Relaxed point defects in Be2LaPt3 (P6/mmm)

Each is one defect in a periodic cell, named by the atoms that it adds and removes. Nearby atoms may have rearranged, and its site needn't be the most stable one. Unless it was free, the lattice is the bulk crystal's, which may come from another functional.

One Pt vacancy (Be18La9Pt26), relaxed in r2SCAN:
53
Lattice="-8.2847 -4.7832 0 8.2847 -4.7832 0 0 0 10.6539" pbc="T T T"
Be -5.523 -6.374 0.017
La -8.271 -4.783 0.004
La -2.776 -4.783 0.004
Be -5.523 -3.193 0.017
Pt -1.381 -7.175 1.776
Pt 1.405 -7.204 1.776
Pt -4.167 -7.145 1.776
Pt -0.04 -4.783 1.776
Pt 5.563 -4.783 1.776
Pt -4.167 -2.421 1.776
Pt -1.381 -2.392 1.776
Pt 1.405 -2.362 1.776
Be -5.523 -6.374 3.534
La -8.271 -4.783 3.547
La -2.776 -4.783 3.547
Be -5.523 -3.193 3.534
Be -2.745 -7.96 3.555
Be -0.016 -6.39 3.555
La 2.762 -4.783 3.56
Be -0.016 -3.177 3.555
Be -2.745 -1.606 3.555
Pt -1.381 -7.175 5.34
Pt 1.381 -7.173 5.31
Pt 4.143 -7.173 5.31
Pt -5.523 -4.783 5.3
Pt -0.001 -4.783 5.31
Pt 5.524 -4.783 5.31
Pt -1.381 -2.392 5.34
Pt 1.381 -2.393 5.31
Pt 4.143 -2.393 5.31
Be 2.762 -7.966 7.103
Be 0.021 -6.37 7.103
Be 5.502 -6.37 7.103
La -2.752 -4.783 7.103
La 2.762 -4.783 7.103
La 8.275 -4.783 7.103
Be 0.021 -3.196 7.103
Be 5.502 -3.196 7.103
Be 2.762 -1.6 7.103
Pt -1.381 -7.175 8.865
Pt 1.381 -7.173 8.895
Pt 4.143 -7.173 8.895
Pt -5.523 -4.783 8.906
Pt -0.001 -4.783 8.895
Pt 5.524 -4.783 8.895
Pt -1.381 -2.392 8.865
Pt 1.381 -2.393 8.895
Pt 4.143 -2.393 8.895
La 2.762 -4.783 10.646
Be -2.745 -7.96 10.651
Be -0.016 -6.39 10.651
Be -0.016 -3.177 10.651
Be -2.745 -1.606 10.651
